Relaxed surfaces of Ti2B2O7 (C2/c)

Miller indices refer to the conventional cell with roughly a = 6.1 Å, b = 7.7 Å, c = 8.5 Å, beta = 102.5°. A slab's termination, or an adsorbate's site, needn't be the most stable one. Unless it was free, the lattice is the bulk crystal's, which may come from another functional.

A (100) slab (16 B, 56 O and 16 Ti atoms), relaxed in r2SCAN:
88
Lattice="7.6922 0 0 0 8.4713 0 0 0 26.679" pbc="T T F"
O 6.394 0.202 7.675
O 1.298 4.438 7.675
O 6.687 3.973 8.041
O 1.005 8.209 8.041
B 0.3 3.624 8.129
O 3.991 4.174 8.074
B 7.393 7.86 8.129
O 3.701 8.41 8.074
O 0.654 2.461 8.81
O 7.039 6.697 8.81
Ti 2.274 0.664 8.947
Ti 5.418 4.9 8.947
Ti 5.16 0.519 8.995
Ti 2.533 4.755 8.995
O 3.836 1.869 9.444
O 3.856 6.105 9.444
O 6.593 1.306 10.223
B 0.148 2.088 10.181
O 1.099 5.541 10.223
B 7.544 6.324 10.181
O 5.089 3.656 10.403
O 2.604 7.892 10.403
O 1.312 1.311 10.597
B 3.956 2.736 10.597
O 2.754 3.641 10.585
O 6.38 5.547 10.597
B 3.736 6.972 10.597
O 4.938 7.876 10.585
O 0.022 3.257 11.062
O 7.67 7.492 11.062
O 4.254 1.991 11.772
O 3.439 6.227 11.772
Ti 6.195 0.148 11.873
Ti 6.217 4.172 11.877
Ti 1.497 4.384 11.873
Ti 1.475 8.407 11.877
O 7.669 1.03 12.642
O 0.023 5.265 12.642
O 2.739 0.6 13.144
B 3.944 1.463 13.056
O 4.953 4.836 13.144
B 3.748 5.699 13.056
O 1.26 2.961 13.286
O 6.432 7.196 13.286
O 5.107 0.618 13.393
O 2.586 4.854 13.393
O 6.585 2.978 13.535
O 1.107 7.214 13.535
B 0.098 2.116 13.623
B 7.595 6.352 13.623
O 3.823 2.549 14.037
O 3.869 6.785 14.037
Ti 2.349 3.43 14.806
Ti 5.321 3.643 14.802
Ti 5.343 7.666 14.806
Ti 2.371 7.878 14.802
O 0.407 1.588 14.907
O 7.285 5.823 14.907
O 3.868 0.322 15.617
O 3.824 4.558 15.617
B 0.11 0.842 16.082
O 5.158 2.267 16.082
O 1.092 4.174 16.094
B 7.582 5.078 16.082
O 2.534 6.503 16.082
O 6.6 8.409 16.094
O 6.45 4.158 16.276
O 1.243 8.394 16.276
B 3.994 1.491 16.498
O 2.747 2.273 16.455
B 3.698 5.726 16.498
O 4.945 6.509 16.455
O 7.682 1.71 17.235
O 0.01 5.945 17.235
Ti 6.12 2.914 17.732
Ti 1.313 3.06 17.684
Ti 1.572 7.15 17.732
Ti 6.379 7.295 17.684
O 4.5 1.117 17.869
O 3.192 5.353 17.869
O 7.547 3.64 18.605
O 4.851 3.841 18.638
B 3.547 4.19 18.55
O 0.145 7.876 18.605
O 2.841 8.077 18.638
B 4.146 8.426 18.55
O 2.548 3.377 19.004
O 5.145 7.612 19.004

A (011) slab (16 B, 56 O and 16 Ti atoms), relaxed in r2SCAN with the first 40 atoms held:
88
Lattice="6.0648 0 0 -1.835 11.2945 0 0 0 25.5818" pbc="T T F"
O 3.504 3.473 10.764
O -0.446 9.116 10.769
B 0.873 3.98 11.048
O -0.459 4.513 10.974
Ti -0.907 7.176 11.017
Ti 3.022 1.659 11.137
O 3.77 5.834 11.204
B 2.988 9.436 11.254
O 1.988 0.092 11.409
O 1.044 2.528 11.356
B 4.274 4.478 11.511
Ti 0.01 0.961 11.628
O 3.492 8.08 11.561
Ti 2.105 6.737 11.749
B 0.324 9.934 11.718
O 1.656 9.401 11.791
O 1.643 4.798 11.997
O 3.758 10.441 12.001
O 4.41 1.569 12.49
O 0.127 7.019 12.599
O 4.103 4.276 12.982
O -0.18 9.726 13.092
O 0.472 0.853 13.58
O 2.586 6.496 13.585
O 2.574 1.894 13.791
Ti 2.125 4.557 13.833
B 3.906 1.361 13.864
O 0.738 3.215 14.021
Ti 4.219 10.334 13.954
B -0.044 6.816 14.07
O 3.185 8.767 14.226
O 2.242 11.203 14.172
B 1.242 1.859 14.328
O 0.46 5.46 14.377
Ti 1.208 9.636 14.444
B 3.357 7.314 14.534
Ti 5.137 4.118 14.565
O 4.689 6.781 14.607
O 4.676 2.179 14.813
O 0.726 7.822 14.818
O 1.697 3.631 7.407
O 3.922 9.374 7.484
O 4.374 0.348 7.952
O 0.44 5.993 8.002
O 0.792 8.423 8.238
Ti 2.302 9.907 8.236
O 4.775 2.76 8.309
Ti 0.179 4.27 8.282
O 2.576 6.957 8.286
O 0.454 1.213 8.424
O 4.09 5.104 8.398
B 3.751 6.417 8.584
B 1.205 7.043 8.647
O 0.209 10.744 8.573
B 1.661 0.758 8.706
B 5.119 1.361 8.675
Ti 2.989 3.54 8.696
Ti -0.902 9.185 8.782
O 4.683 7.3 9.144
O 2.563 1.679 9.235
O 1.396 4.176 9.689
O 3.125 9.682 9.824
O 4.868 1.153 10.18
O 1.029 6.928 10.18
O 3.201 4.367 15.401
O -0.638 10.141 15.402
O 1.105 1.613 15.757
O 2.834 7.118 15.893
O 1.667 9.616 16.347
O -0.454 3.995 16.438
Ti 5.132 2.109 16.799
B 3.025 4.251 16.934
Ti 1.24 7.754 16.885
B -0.889 9.934 16.907
B 2.569 10.537 16.876
O 4.021 0.55 17.009
B 0.479 4.878 16.998
O 0.14 6.19 17.184
O 3.776 10.081 17.158
Ti 1.928 1.388 17.346
O 3.438 2.871 17.344
O 1.654 4.338 17.296
Ti 4.051 7.024 17.299
O -0.545 8.535 17.273
O 3.79 5.302 17.58
O -0.144 10.947 17.63
O 0.307 1.92 18.098
O 2.533 7.664 18.175

A (11-2) slab (12 B, 42 O and 12 Ti atoms), relaxed in r2SCAN with the first 22 atoms held:
66
Lattice="4.8978 0 0 1.4761 11.565 0 0 0 24.0143" pbc="T T F"
O 4.717 3.385 10.804
O 2.632 9.027 10.761
O 4.3 11.563 10.756
B 0.879 2.342 10.959
O 1.15 6.107 10.989
B 3.845 8.247 11.084
Ti 4.363 5.189 11.273
Ti 2.665 10.856 11.408
O 0.294 1.089 11.458
O 3.476 6.874 11.461
O 2.031 2.65 11.76
O 4.342 8.915 12.254
Ti 3.709 0.709 12.606
O 2.898 4.691 12.554
O 6.079 10.476 12.556
Ti 2.011 6.376 12.742
B 2.529 3.318 12.931
O 5.224 5.458 13.026
B 5.495 9.223 13.055
O 1.657 8.18 13.21
O 2.074 0.002 13.259
O 3.742 2.538 13.253
O 3.939 5.873 7.107
O 1.242 0.135 7.458
O 2.136 2.88 7.482
O 5.408 8.31 7.522
O 2.902 9.29 7.83
O 4.566 3.621 7.866
B 4.631 5.006 7.878
B 3.401 10.586 7.902
Ti 0.731 1.83 7.964
Ti 3.99 7.489 8.118
O 4.619 10.69 8.501
O 5.268 5.658 8.942
O 3.965 1.345 8.981
Ti 3.041 3.082 9.055
O 2.262 7.13 9.071
Ti 1.37 8.961 9.095
B 5.166 11.554 9.529
O 1.468 2.078 9.625
B 1.688 5.936 9.633
O 2.677 4.826 9.671
O 1.518 10.818 9.803
O 4.704 8.207 9.888
O 1.669 3.358 14.127
O 4.856 0.747 14.212
O 3.696 6.739 14.343
B 4.686 5.629 14.381
O 4.905 9.487 14.389
B 1.208 0.011 14.485
Ti 5.004 2.604 14.92
O 4.112 4.435 14.943
Ti 3.333 8.483 14.959
O 2.409 10.22 15.033
O 1.106 5.907 15.072
O 1.755 0.875 15.514
Ti 2.384 4.076 15.896
Ti 5.643 9.735 16.05
B 2.973 0.979 16.112
B 1.743 6.559 16.137
O 1.808 7.944 16.148
O 3.472 2.275 16.184
O 0.966 3.255 16.492
O 4.238 8.685 16.533
O 5.132 11.43 16.556
O 2.434 5.692 16.907

A (134) slab (28 B, 98 O and 28 Ti atoms), relaxed in r2SCAN with the first 66 atoms held:
154
Lattice="9.8769 0 0 -4.2809 13.1014 0 0 0 24.303" pbc="T T F"
O -0.273 1.647 10.34
O 5.583 6.421 10.336
O 4.177 8.208 10.332
O 3.855 1.238 10.39
O 1.717 7.793 10.387
O -2.023 8.295 10.351
Ti 4.887 2.848 10.465
B 4.194 6.74 10.515
O 6.54 1.447 10.593
B 6.647 5.506 10.642
Ti 2.727 9.517 10.597
O 6.332 4.048 10.729
Ti 5.864 9.079 10.725
B 1.944 13.09 10.679
B 4.397 11.856 10.806
Ti 7.986 2.647 10.857
O -0.86 4.257 10.931
O -3.003 10.803 10.935
O 3.268 3.848 10.982
O 0.738 10.302 10.97
O 4.414 10.389 10.99
O 3.008 12.175 10.985
O 1.292 4.59 11.827
O -0.114 6.376 11.822
O 3.563 6.463 11.842
O 1.033 12.917 11.83
O 7.303 5.962 11.877
O 5.16 12.508 11.881
Ti 0.596 1.016 11.955
B -0.097 4.909 12.006
B 2.357 3.675 12.133
Ti -1.564 7.685 12.088
O -2.032 12.717 12.083
O 2.041 2.216 12.22
Ti 1.574 7.248 12.215
B -2.347 11.258 12.17
Ti 3.695 0.815 12.348
B 0.107 10.024 12.297
O 4.726 2.425 12.422
O 2.583 8.972 12.426
O 8.854 2.016 12.473
O 6.324 8.47 12.461
O 0.124 8.557 12.481
O -1.283 10.343 12.476
O 6.878 2.758 13.318
O 5.472 4.544 13.313
O -0.728 4.631 13.333
O -3.258 11.085 13.321
O 3.013 4.13 13.368
O 0.87 10.676 13.372
Ti 1.901 12.286 13.446
B 5.489 3.077 13.497
B 7.943 1.843 13.624
Ti 4.022 5.854 13.578
O 3.555 10.885 13.574
O 7.628 0.384 13.71
Ti 7.16 5.416 13.706
B 3.239 9.427 13.661
B 5.693 8.193 13.788
Ti 5 12.085 13.838
O 0.436 0.594 13.913
O -1.707 7.14 13.916
O 4.563 0.185 13.963
O 2.033 6.638 13.952
O 5.71 6.726 13.971
O 4.304 8.512 13.967
O -1.629 5.361 7.25
O 6.195 3.087 7.256
O 4.07 9.677 7.258
O 3.086 11.816 7.32
O 5.254 5.253 7.394
O 0.452 11.425 7.43
O -3.774 11.874 7.351
O 2.581 4.853 7.484
O 5.121 7.622 7.558
O 7.226 1.056 7.697
B 5.279 3.957 7.752
Ti 3.46 6.462 7.764
B 3.157 10.544 7.757
Ti 4.728 12.91 7.843
Ti 1.236 13.041 7.768
B 7.172 2.404 7.943
Ti 6.911 6.402 7.857
B 5.045 8.95 7.875
O 4.044 0.932 8.017
O 0.035 1.366 7.956
O 2.057 7.533 7.982
O -2.082 7.943 7.985
O 4.392 3.479 8.73
O 5.86 9.54 8.815
O 2.334 10.109 8.811
O -1.493 10.155 8.846
O 7.943 3.045 8.865
O 0.601 3.562 8.865
Ti -0.777 4.88 8.865
O 0.067 8.593 8.888
B 0.615 2.099 8.988
B -1.42 8.663 9.006
Ti -2.974 11.395 8.993
B 3.086 0.933 9.13
O 2.097 2.032 9.084
Ti 2.459 4.111 9.12
O 0.415 6.199 9.086
B 1.047 7.493 9.05
Ti 0.36 10.603 9.059
O -1.895 12.779 9.238
O 7.508 5.713 9.496
O 3.412 5.974 9.513
O 4.994 12.182 9.519
O 1.264 12.529 9.494
O 8.623 2.404 14.809
O 4.893 2.751 14.784
O 6.475 8.959 14.79
O 2.378 9.22 14.807
O 1.905 2.154 15.065
B 1.205 0.899 15.173
Ti -0.35 4.33 15.244
O -0.405 8.734 15.217
Ti -2.449 10.822 15.183
O -2.087 12.901 15.219
Ti 2.984 3.539 15.31
B 1.43 6.271 15.297
B -1.037 7.44 15.252
B -0.605 12.834 15.315
O -0.057 6.34 15.415
Ti 0.787 10.053 15.438
O -0.591 11.371 15.438
O 1.944 11.888 15.438
O 1.503 4.778 15.457
O 7.553 4.824 15.492
O 4.026 5.393 15.488
O 5.494 11.454 15.573
O 4.255 0.466 16.347
O 0.247 0.899 16.286
O 2.092 6.99 16.318
O -2.047 7.4 16.321
B 4.842 5.983 16.427
Ti 2.976 8.531 16.446
B 2.715 12.529 16.36
Ti 8.65 1.892 16.535
Ti 5.159 2.024 16.46
B 6.73 4.389 16.546
Ti 6.427 8.471 16.539
O 6.942 0.775 16.606
B 4.608 10.976 16.55
O 4.765 7.312 16.745
O -2.571 10.08 16.819
O -0.442 3.508 16.873
O 4.632 9.68 16.909
O 3.784 3.059 16.952
O 6.8 3.117 16.983
O 5.816 5.256 17.045
O 3.692 11.846 17.047
O 1.639 9.572 17.053
